Relaxed structures: Pnma MoGe2(101) on R3m GeTe(11-20)

2 cells of MoGe2(101) on 3 of GeTe(11-20), with [010] along [1-100]; the film is strained by +4.8% and +1.0% in the plane and −1.5% along its normal. The learned potential PET-MAD placed the film on the substrate, for up to three pairs of terminations. DFT then relaxed up to 6 Å on each side of the interface, with the rest of the substrate held and the rest of the film rigid, and the same atoms of each slab alone.

The interface (81 Ge, 24 Mo and 33 Te atoms), relaxed in r2SCAN+rVV10:
138
Lattice="-4.0385 6.0019 0 -8.92 -6.0019 0 0 0 50.4" pbc="T T F"
Te -9.135 -3.241 6.785
Te -8.854 2.761 6.785
Te -4.534 2.761 6.785
Ge -8.939 0.068 7.055
Ge -4.619 0.068 7.055
Ge -0.3 0.068 7.055
Ge -6.84 -3.065 8.666
Ge -6.559 2.937 8.666
Ge -2.24 2.937 8.666
Te -11.156 -0.219 8.859
Te -6.836 -0.219 8.859
Te -2.517 -0.219 8.859
Te -9.098 -3.207 11.052
Te -4.778 -3.207 11.052
Ge -8.726 0.078 11.131
Ge -4.406 0.078 11.131
Ge -0.087 0.078 11.131
Te -4.497 2.795 11.052
Ge -6.639 -3.014 13.116
Te -11.106 -0.207 13.116
Te -6.787 -0.207 13.116
Te -2.467 -0.207 13.116
Ge -6.358 2.988 13.116
Ge -2.038 2.988 13.116
Te -9.087 -3.208 15.204
Te -4.768 -3.208 15.204
Ge -8.658 -0.013 15.204
Ge -4.338 -0.013 15.204
Ge -0.019 -0.013 15.204
Te -4.487 2.794 15.204
Ge -6.639 -3.014 17.292
Te -11.106 -0.207 17.292
Te -6.787 -0.207 17.292
Te -2.467 -0.207 17.292
Ge -6.358 2.988 17.292
Ge -2.038 2.988 17.292
Te -9.087 -3.208 19.381
Te -4.768 -3.208 19.381
Ge -8.658 -0.013 19.381
Ge -4.338 -0.013 19.381
Ge -0.019 -0.013 19.381
Te -4.487 2.794 19.381
Ge -6.639 -3.014 21.469
Te -11.106 -0.207 21.469
Te -6.787 -0.207 21.469
Te -2.467 -0.207 21.469
Ge -6.358 2.988 21.469
Ge -2.038 2.988 21.469
Ge -4.542 -0.024 23.603
Te -8.736 2.786 23.576
Te -4.496 2.802 23.55
Ge -8.6 -0.074 23.667
Ge -0.317 -0.007 23.744
Te -9.221 -3.177 23.805
Ge -6.501 3.088 25.381
Ge -6.716 -2.919 25.469
Te -2.591 -0.212 25.524
Te -6.615 -0.203 25.568
Te -11.209 -0.122 25.75
Ge -10.729 -2.911 26.224
Te -8.819 2.152 27.433
Ge -9.563 -5.033 27.652
Te -8.621 -2.09 28.161
Ge -10.791 0.696 28.407
Te -5.386 2.149 28.706
Ge -3.58 -0.852 28.891
Ge -2.184 2.21 29.341
Ge -4.149 5.125 29.281
Ge -6.061 -0.442 29.795
Ge -8.13 2.65 29.903
Mo -8.459 -4.162 30.019
Mo -10.495 -1.282 29.986
Ge -8.382 0.153 30.735
Ge -6.428 -2.781 30.809
Mo -4.054 0.912 30.846
Mo -6.123 3.917 30.791
Ge -1.459 0.473 31.149
Ge -3.507 3.473 31.23
Ge -8.886 -2.304 31.914
Ge -10.898 0.679 31.884
Mo -6.567 -0.723 32.476
Mo -8.57 2.215 32.452
Ge -3.862 -1.111 32.551
Ge -5.873 1.89 32.561
Ge -2.882 1.692 33.189
Ge -4.933 4.72 33.182
Mo -9.085 -4.645 33.25
Mo -11.114 -1.633 33.251
Ge -6.768 -3.072 33.835
Ge -8.789 -0.079 33.842
Ge -5.237 0.137 34.511
Ge -7.263 3.135 34.497
Ge -9.264 -2.578 34.874
Ge -11.283 0.423 34.874
Mo -2.656 -0.313 34.974
Mo -4.675 2.688 34.974
Mo -7.23 -1.203 35.759
Mo -9.249 1.798 35.759
Ge -9.54 -4.938 35.857
Ge -11.559 -1.937 35.857
Ge -4.66 -1.65 36.23
Ge -6.679 1.351 36.23
Ge -3.112 1.55 36.883
Ge -5.131 4.551 36.883
Ge -6.983 -3.228 37.541
Mo -9.712 -2.869 37.496
Ge -9.002 -0.227 37.541
Mo -11.731 0.132 37.496
Ge -6.058 -0.411 38.208
Ge -8.078 2.59 38.208
Mo -3.328 -0.768 38.251
Mo -5.347 2.233 38.251
Ge -0.979 0.82 38.87
Ge -2.999 3.821 38.87
Ge -8.359 -1.968 39.494
Ge -10.379 1.033 39.494
Ge -3.469 1.32 39.867
Ge -5.488 4.321 39.867
Mo -5.786 -2.415 39.951
Mo -7.806 0.586 39.951
Mo -10.332 -3.298 40.802
Ge -3.748 -1.042 40.813
Mo -12.351 -0.297 40.802
Ge -5.767 1.959 40.813
Ge -7.737 -3.73 41.252
Ge -9.756 -0.729 41.252
Ge -6.223 -0.53 41.878
Ge -8.242 2.471 41.878
Ge -1.326 0.586 42.329
Ge -3.345 3.587 42.329
Mo -3.902 1.037 42.421
Mo -5.921 4.038 42.421
Mo -6.363 -2.804 43.125
Ge -8.89 -2.325 43.118
Mo -8.382 0.197 43.125
Ge -10.909 0.676 43.118
Ge -4.248 -1.38 43.625
Ge -6.267 1.621 43.625

The strained slab of Pnma MoGe2(101) alone (48 Ge and 24 Mo atoms), relaxed in r2SCAN+rVV10:
72
Lattice="-4.0385 6.0019 0 -8.92 -6.0019 0 0 0 28" pbc="T T F"
Ge -2.022 2.312 6.884
Ge -4.042 5.313 6.884
Ge -5.911 -0.303 7.341
Ge -7.93 2.698 7.341
Mo -8.463 -4.202 7.608
Mo -10.483 -1.2 7.608
Ge -6.33 -2.765 8.126
Ge -8.35 0.236 8.126
Mo -4.003 0.98 8.262
Mo -6.022 3.981 8.262
Ge -1.479 0.498 8.61
Ge -3.498 3.499 8.61
Ge -8.794 -2.244 9.327
Ge -10.813 0.757 9.327
Ge -3.781 -1.05 9.923
Mo -6.521 -0.714 9.901
Ge -5.8 1.951 9.923
Mo -8.54 2.287 9.901
Ge -2.88 1.735 10.613
Ge -4.899 4.736 10.613
Mo -9.067 -4.608 10.684
Mo -11.086 -1.607 10.684
Ge -6.722 -3.029 11.258
Ge -8.741 -0.028 11.258
Ge -5.185 0.187 11.914
Ge -7.204 3.188 11.914
Ge -9.211 -2.526 12.309
Ge -11.23 0.475 12.309
Mo -2.603 -0.261 12.408
Mo -4.622 2.74 12.408
Mo -7.176 -1.151 13.194
Mo -9.196 1.85 13.194
Ge -9.487 -4.886 13.291
Ge -11.506 -1.885 13.291
Ge -4.606 -1.598 13.665
Ge -6.626 1.403 13.665
Ge -3.059 1.602 14.318
Ge -5.078 4.603 14.318
Mo -9.659 -2.817 14.931
Mo -11.678 0.184 14.931
Ge -6.93 -3.176 14.976
Ge -8.949 -0.175 14.976
Ge -6.005 -0.359 15.643
Ge -8.024 2.642 15.643
Mo -3.274 -0.716 15.686
Mo -5.294 2.285 15.686
Ge -0.926 0.872 16.305
Ge -2.945 3.873 16.305
Ge -8.306 -1.916 16.929
Ge -10.325 1.085 16.929
Ge -3.416 1.372 17.302
Ge -5.435 4.373 17.302
Mo -5.733 -2.363 17.386
Mo -7.752 0.638 17.386
Mo -10.279 -3.246 18.237
Ge -3.694 -0.99 18.248
Mo -12.298 -0.245 18.237
Ge -5.714 2.011 18.248
Ge -7.683 -3.678 18.687
Ge -9.702 -0.677 18.687
Ge -6.169 -0.478 19.313
Ge -8.188 2.523 19.313
Ge -1.273 0.638 19.763
Ge -3.292 3.639 19.763
Mo -3.848 1.089 19.856
Mo -5.868 4.09 19.856
Mo -6.31 -2.752 20.56
Ge -8.837 -2.273 20.553
Mo -8.329 0.249 20.56
Ge -10.856 0.728 20.553
Ge -4.194 -1.328 21.06
Ge -6.214 1.673 21.06

The interface (81 Ge, 24 Mo and 33 Te atoms), relaxed in r2SCAN+rVV10:
138
Lattice="-4.0385 6.0019 0 -8.92 -6.0019 0 0 0 50.4" pbc="T T F"
Te -9.135 -3.241 6.713
Te -8.854 2.761 6.713
Te -4.534 2.761 6.713
Ge -8.939 0.068 6.983
Ge -4.619 0.068 6.983
Ge -0.3 0.068 6.983
Ge -6.84 -3.065 8.594
Ge -6.559 2.937 8.594
Ge -2.24 2.937 8.594
Te -11.156 -0.219 8.787
Te -6.836 -0.219 8.787
Te -2.517 -0.219 8.787
Te -9.098 -3.207 10.98
Te -4.778 -3.207 10.98
Te -4.497 2.795 10.98
Ge -8.726 0.078 11.059
Ge -4.406 0.078 11.059
Ge -0.087 0.078 11.059
Ge -6.639 -3.014 13.043
Te -11.106 -0.207 13.043
Te -6.787 -0.207 13.043
Te -2.467 -0.207 13.043
Ge -6.358 2.988 13.043
Ge -2.038 2.988 13.043
Te -9.087 -3.208 15.132
Te -4.768 -3.208 15.132
Ge -8.658 -0.013 15.132
Ge -4.338 -0.013 15.132
Ge -0.019 -0.013 15.132
Te -4.487 2.794 15.132
Ge -6.639 -3.014 17.22
Te -11.106 -0.207 17.22
Te -6.787 -0.207 17.22
Te -2.467 -0.207 17.22
Ge -6.358 2.988 17.22
Ge -2.038 2.988 17.22
Te -9.087 -3.208 19.308
Te -4.768 -3.208 19.308
Ge -8.658 -0.013 19.308
Ge -4.338 -0.013 19.308
Ge -0.019 -0.013 19.308
Te -4.487 2.794 19.308
Ge -6.639 -3.014 21.397
Te -11.106 -0.207 21.397
Te -6.787 -0.207 21.397
Te -2.467 -0.207 21.397
Ge -6.358 2.988 21.397
Ge -2.038 2.988 21.397
Te -9.107 -3.183 23.482
Te -4.791 -3.193 23.481
Ge -8.959 -0.002 23.531
Ge -4.277 -0.028 23.597
Te -4.474 2.824 23.605
Ge -4.076 5.971 23.608
Te -6.859 -0.202 25.344
Ge -6.775 -2.966 25.437
Ge -10.92 -2.802 25.549
Te -11.057 -0.091 25.569
Te -2.37 -0.129 25.655
Ge -6.306 3.118 25.71
Te -9.052 -3.235 27.646
Te -4.937 -3.047 27.628
Ge -4.402 -0.268 27.891
Te -4.595 2.816 27.938
Ge -6.939 -0.066 27.999
Ge -3.669 5.307 28.691
Mo -6.768 -2.13 29.573
Mo -8.656 0.968 29.589
Ge -9.345 -1.608 29.697
Ge -7.22 -4.681 29.768
Ge -6.386 2.45 30.21
Ge -4.307 -0.522 30.327
Ge -2.813 2.658 30.646
Ge -0.965 -0.291 30.665
Ge -4.789 -2.967 31.187
Ge -6.787 0.01 31.189
Mo -9.16 -3.747 31.3
Mo -11.163 -0.761 31.288
Mo -2.762 -1.652 32.1
Mo -4.783 1.372 32.107
Ge -7.126 -2.374 32.194
Ge -9.127 0.617 32.186
Ge -4.2 3.955 32.45
Ge -2.209 0.953 32.533
Ge -7.576 -4.874 33.205
Ge -9.612 -1.879 33.206
Mo -5.25 -3.299 33.796
Mo -7.264 -0.301 33.802
Ge -4.545 -0.646 33.887
Ge -6.565 2.353 33.878
Ge -1.582 -0.847 34.506
Ge -3.611 2.181 34.52
Mo -9.796 -4.187 34.566
Mo -11.821 -1.181 34.56
Ge -7.472 -2.63 35.179
Ge -9.491 0.371 35.179
Ge -3.922 -2.406 35.833
Ge -5.941 0.595 35.833
Ge -7.959 -5.124 36.206
Ge -9.978 -2.123 36.206
Mo -3.371 0.144 36.306
Mo -5.391 3.145 36.306
Mo -5.919 -3.757 37.092
Mo -7.938 -0.756 37.092
Ge -1.329 1.511 37.189
Ge -3.348 4.512 37.189
Ge -5.365 -1.208 37.562
Ge -7.384 1.793 37.562
Ge -1.818 -0.98 38.215
Ge -3.837 2.021 38.215
Mo -8.358 -5.394 38.806
Mo -10.377 -2.393 38.806
Ge -7.684 -2.762 38.885
Ge -9.703 0.239 38.885
Ge -4.716 -2.941 39.545
Mo -4.009 -0.285 39.538
Ge -6.735 0.06 39.545
Mo -6.029 2.716 39.538
Ge -1.612 1.326 40.222
Ge -3.631 4.327 40.222
Ge -7.033 -4.497 40.906
Ge -9.052 -1.496 40.906
Ge -2.114 -1.189 41.132
Ge -4.133 1.812 41.132
Mo -6.452 -1.927 41.322
Mo -8.472 1.074 41.322
Mo -8.98 -5.81 42.078
Mo -11 -2.809 42.078
Ge -4.412 -0.559 42.136
Ge -6.431 2.442 42.136
Ge -8.405 -3.24 42.701
Ge -10.424 -0.239 42.701
Ge -4.625 -2.88 43.207
Ge -6.645 0.121 43.207
Mo -2.46 -1.426 43.616
Mo -4.479 1.575 43.616
Ge -2.001 1.066 43.674
Ge -4.02 4.067 43.674

The strained slab of Pnma MoGe2(101) alone (48 Ge and 24 Mo atoms), relaxed in r2SCAN+rVV10:
72
Lattice="-4.0385 6.0019 0 -8.92 -6.0019 0 0 0 28" pbc="T T F"
Mo -6.686 -2.054 7.013
Mo -8.706 0.948 7.013
Ge -7.136 -4.536 7.216
Ge -9.154 -1.534 7.215
Ge -4.487 -0.574 7.49
Ge -6.507 2.428 7.49
Ge -0.74 -0.231 7.97
Ge -2.76 2.77 7.972
Ge -4.757 -2.935 8.525
Ge -6.776 0.066 8.524
Mo -9.124 -3.693 8.646
Mo -11.143 -0.693 8.646
Mo -2.731 -1.571 9.346
Mo -4.751 1.43 9.346
Ge -7.09 -2.325 9.514
Ge -9.109 0.676 9.514
Ge -2.155 0.996 9.762
Ge -4.175 3.998 9.762
Ge -7.554 -4.817 10.536
Ge -9.574 -1.816 10.536
Mo -5.218 -3.247 11.127
Ge -4.504 -0.583 11.147
Mo -7.237 -0.245 11.127
Ge -6.523 2.418 11.147
Ge -1.562 -0.782 11.808
Ge -3.581 2.219 11.807
Mo -9.783 -4.135 11.871
Mo -11.802 -1.134 11.871
Ge -7.44 -2.57 12.483
Ge -9.46 0.431 12.483
Ge -3.891 -2.346 13.137
Ge -5.91 0.655 13.137
Ge -7.928 -5.064 13.51
Ge -9.947 -2.063 13.51
Mo -3.34 0.204 13.61
Mo -5.359 3.205 13.61
Mo -5.888 -3.697 14.395
Mo -7.907 -0.696 14.395
Ge -1.297 1.572 14.493
Ge -3.317 4.573 14.493
Ge -5.333 -1.148 14.866
Ge -7.353 1.853 14.866
Ge -1.786 -0.92 15.519
Ge -3.805 2.081 15.519
Mo -8.327 -5.334 16.11
Mo -10.346 -2.333 16.11
Ge -7.653 -2.702 16.189
Ge -9.672 0.299 16.189
Ge -4.684 -2.881 16.849
Mo -3.978 -0.225 16.842
Ge -6.703 0.12 16.849
Mo -5.997 2.776 16.842
Ge -1.581 1.386 17.526
Ge -3.6 4.387 17.526
Ge -7.001 -4.437 18.21
Ge -9.021 -1.436 18.21
Ge -2.082 -1.129 18.436
Ge -4.101 1.872 18.436
Mo -6.421 -1.867 18.626
Mo -8.44 1.134 18.626
Mo -8.949 -5.75 19.382
Mo -10.968 -2.749 19.382
Ge -4.381 -0.499 19.44
Ge -6.4 2.502 19.44
Ge -8.374 -3.18 20.005
Ge -10.393 -0.179 20.005
Ge -4.594 -2.82 20.511
Ge -6.613 0.181 20.511
Mo -2.429 -1.366 20.92
Mo -4.448 1.635 20.92
Ge -1.969 1.126 20.978
Ge -3.989 4.127 20.978

The interface (81 Ge, 24 Mo and 33 Te atoms), relaxed in r2SCAN+rVV10:
138
Lattice="-4.0385 6.0019 0 -8.92 -6.0019 0 0 0 50.4" pbc="T T F"
Te -9.135 -3.241 6.666
Te -8.854 2.761 6.666
Te -4.534 2.761 6.666
Ge -8.939 0.068 6.935
Ge -4.619 0.068 6.935
Ge -0.3 0.068 6.935
Ge -6.84 -3.065 8.546
Ge -6.559 2.937 8.546
Ge -2.24 2.937 8.546
Te -11.156 -0.219 8.739
Te -6.836 -0.219 8.739
Te -2.517 -0.219 8.739
Te -9.098 -3.207 10.932
Te -4.778 -3.207 10.932
Te -4.497 2.795 10.932
Ge -8.726 0.078 11.011
Ge -4.406 0.078 11.011
Ge -0.087 0.078 11.011
Ge -6.639 -3.014 12.996
Te -11.106 -0.207 12.996
Te -6.787 -0.207 12.996
Te -2.467 -0.207 12.996
Ge -6.358 2.988 12.996
Ge -2.038 2.988 12.996
Te -9.087 -3.208 15.084
Te -4.768 -3.208 15.084
Ge -8.658 -0.013 15.084
Ge -4.338 -0.013 15.084
Ge -0.019 -0.013 15.084
Te -4.487 2.794 15.084
Ge -6.639 -3.014 17.172
Te -11.106 -0.207 17.172
Te -6.787 -0.207 17.172
Te -2.467 -0.207 17.172
Ge -6.358 2.988 17.172
Ge -2.038 2.988 17.172
Te -9.087 -3.208 19.261
Te -4.768 -3.208 19.261
Ge -8.658 -0.013 19.261
Ge -4.338 -0.013 19.261
Ge -0.019 -0.013 19.261
Te -4.487 2.794 19.261
Ge -6.639 -3.014 21.349
Te -11.106 -0.207 21.349
Te -6.787 -0.207 21.349
Te -2.467 -0.207 21.349
Ge -6.358 2.988 21.349
Ge -2.038 2.988 21.349
Ge -0.103 -0.01 23.39
Te -8.755 2.815 23.38
Te -9.155 -3.174 23.464
Ge -8.625 0.009 23.47
Ge -4.617 0.009 23.62
Te -4.485 2.819 23.553
Ge -6.609 -2.853 25.415
Te -11.087 -0.152 25.385
Ge -2.307 3.038 25.362
Te -2.6 -0.283 25.512
Te -6.782 -0.109 25.502
Ge -6.627 2.929 25.853
Ge -8.758 -5.483 27.363
Te -4.826 -2.912 27.479
Te -4.523 3.082 27.816
Te -8.364 -2.944 27.94
Ge -2.258 0.1 28.197
Ge -8.227 0.628 29.133
Ge -10.475 -3.008 29.559
Ge -12.31 -0.257 29.59
Ge -4.265 -1.22 29.911
Mo -3.662 1.405 29.938
Ge -6.27 1.798 30.025
Mo -5.664 4.363 30.027
Mo -8.158 -3.748 30.814
Ge -7.503 -1.21 30.873
Mo -10.137 -0.764 30.862
Ge -9.605 1.817 30.868
Ge -1.462 0.682 31.336
Ge -3.55 3.666 31.428
Ge -5.033 0.451 31.933
Ge -7.073 3.467 31.952
Mo -5.612 -2.108 32.386
Ge -9.979 -2.848 32.452
Ge -11.993 0.171 32.457
Mo -7.642 0.88 32.469
Mo -3.079 1.772 33.271
Mo -5.106 4.789 33.286
Ge -7.647 -3.456 33.388
Ge -9.679 -0.466 33.404
Ge -3.631 -0.768 33.739
Ge -5.657 2.225 33.736
Ge -7.175 -0.963 34.409
Ge -9.189 2.026 34.407
Mo -9.513 -2.535 35.019
Mo -11.532 0.466 35.019
Ge -1.289 0.803 35.064
Ge -3.308 3.804 35.064
Ge -4.247 1.008 35.731
Ge -6.266 4.009 35.731
Mo -4.944 -1.656 35.775
Mo -6.964 1.345 35.775
Ge -7.283 -3.211 36.386
Ge -9.302 -0.209 36.386
Ge -1.913 2.567 37.039
Ge -3.932 5.568 37.039
Ge -6.796 -0.717 37.413
Ge -8.815 2.284 37.413
Mo -2.464 0.017 37.512
Mo -4.483 3.018 37.512
Mo -8.836 -2.084 38.298
Mo -10.855 0.917 38.298
Ge -4.506 -1.351 38.395
Ge -6.526 1.651 38.395
Ge -9.402 -4.648 38.783
Ge -11.421 -1.647 38.783
Ge -4.03 1.146 39.432
Ge -6.049 4.147 39.432
Mo -6.399 -0.447 39.993
Mo -8.418 2.554 39.993
Ge -7.081 -3.085 40.072
Ge -9.1 -0.083 40.072
Ge -10.086 -2.93 40.762
Ge -12.105 0.071 40.762
Mo -1.845 0.437 40.787
Mo -3.865 3.438 40.787
Ge -4.172 -1.129 41.377
Ge -6.191 1.872 41.377
Ge -7.771 -1.375 42.05
Ge -9.79 1.626 42.05
Mo -8.28 -3.898 42.405
Mo -10.299 -0.897 42.405
Ge -3.669 1.387 42.611
Ge -5.689 4.388 42.611
Mo -5.827 -0.063 43.071
Mo -7.846 2.938 43.071
Ge -1.262 0.835 43.392
Ge -3.281 3.836 43.392
Ge -6.299 -2.566 43.767
Ge -8.319 0.435 43.767

The strained slab of Pnma MoGe2(101) alone (48 Ge and 24 Mo atoms), relaxed in r2SCAN+rVV10:
72
Lattice="-4.0385 6.0019 0 -8.92 -6.0019 0 0 0 28" pbc="T T F"
Ge -10.54 -3.189 6.883
Ge -12.559 -0.188 6.883
Ge -4.261 -1.145 7.447
Mo -3.733 1.39 7.393
Ge -6.28 1.856 7.446
Mo -5.752 4.391 7.393
Mo -8.186 -3.785 8.1
Mo -10.205 -0.784 8.1
Ge -7.633 -1.233 8.265
Ge -9.652 1.768 8.265
Ge -1.57 0.666 8.629
Ge -3.589 3.667 8.629
Ge -5.09 0.477 9.302
Ge -7.109 3.478 9.302
Ge -10.03 -2.846 9.726
Mo -5.674 -2.095 9.734
Ge -12.05 0.155 9.726
Mo -7.693 0.906 9.734
Mo -3.136 1.791 10.58
Mo -5.155 4.792 10.58
Ge -7.72 -3.469 10.678
Ge -9.739 -0.468 10.678
Ge -3.681 -0.754 11.073
Ge -5.7 2.247 11.073
Ge -7.253 -0.979 11.716
Ge -9.273 2.022 11.716
Mo -9.579 -2.536 12.315
Mo -11.598 0.465 12.315
Ge -1.354 0.803 12.36
Ge -3.373 3.804 12.36
Ge -4.312 1.008 13.027
Ge -6.331 4.009 13.027
Mo -5.01 -1.657 13.07
Mo -7.029 1.344 13.07
Ge -7.348 -3.211 13.681
Ge -9.368 -0.21 13.681
Ge -1.978 2.567 14.335
Ge -3.997 5.568 14.335
Ge -6.861 -0.718 14.708
Ge -8.881 2.283 14.708
Mo -2.529 0.016 14.808
Mo -4.548 3.017 14.808
Mo -8.901 -2.084 15.593
Mo -10.921 0.917 15.593
Ge -4.572 -1.351 15.69
Ge -6.591 1.65 15.69
Ge -9.467 -4.648 16.079
Ge -11.486 -1.647 16.079
Ge -4.096 1.145 16.727
Ge -6.115 4.146 16.727
Mo -6.464 -0.448 17.289
Mo -8.484 2.553 17.289
Ge -7.146 -3.085 17.367
Ge -9.165 -0.084 17.367
Ge -10.151 -2.93 18.058
Ge -12.17 0.071 18.058
Mo -1.911 0.437 18.083
Mo -3.93 3.438 18.083
Ge -4.237 -1.129 18.672
Ge -6.257 1.872 18.672
Ge -7.836 -1.375 19.346
Ge -9.855 1.626 19.346
Mo -8.345 -3.898 19.7
Mo -10.365 -0.897 19.7
Ge -3.735 1.387 19.906
Ge -5.754 4.388 19.906
Mo -5.892 -0.064 20.366
Mo -7.911 2.937 20.366
Ge -1.327 0.835 20.687
Ge -3.346 3.836 20.687
Ge -6.365 -2.567 21.063
Ge -8.384 0.434 21.063
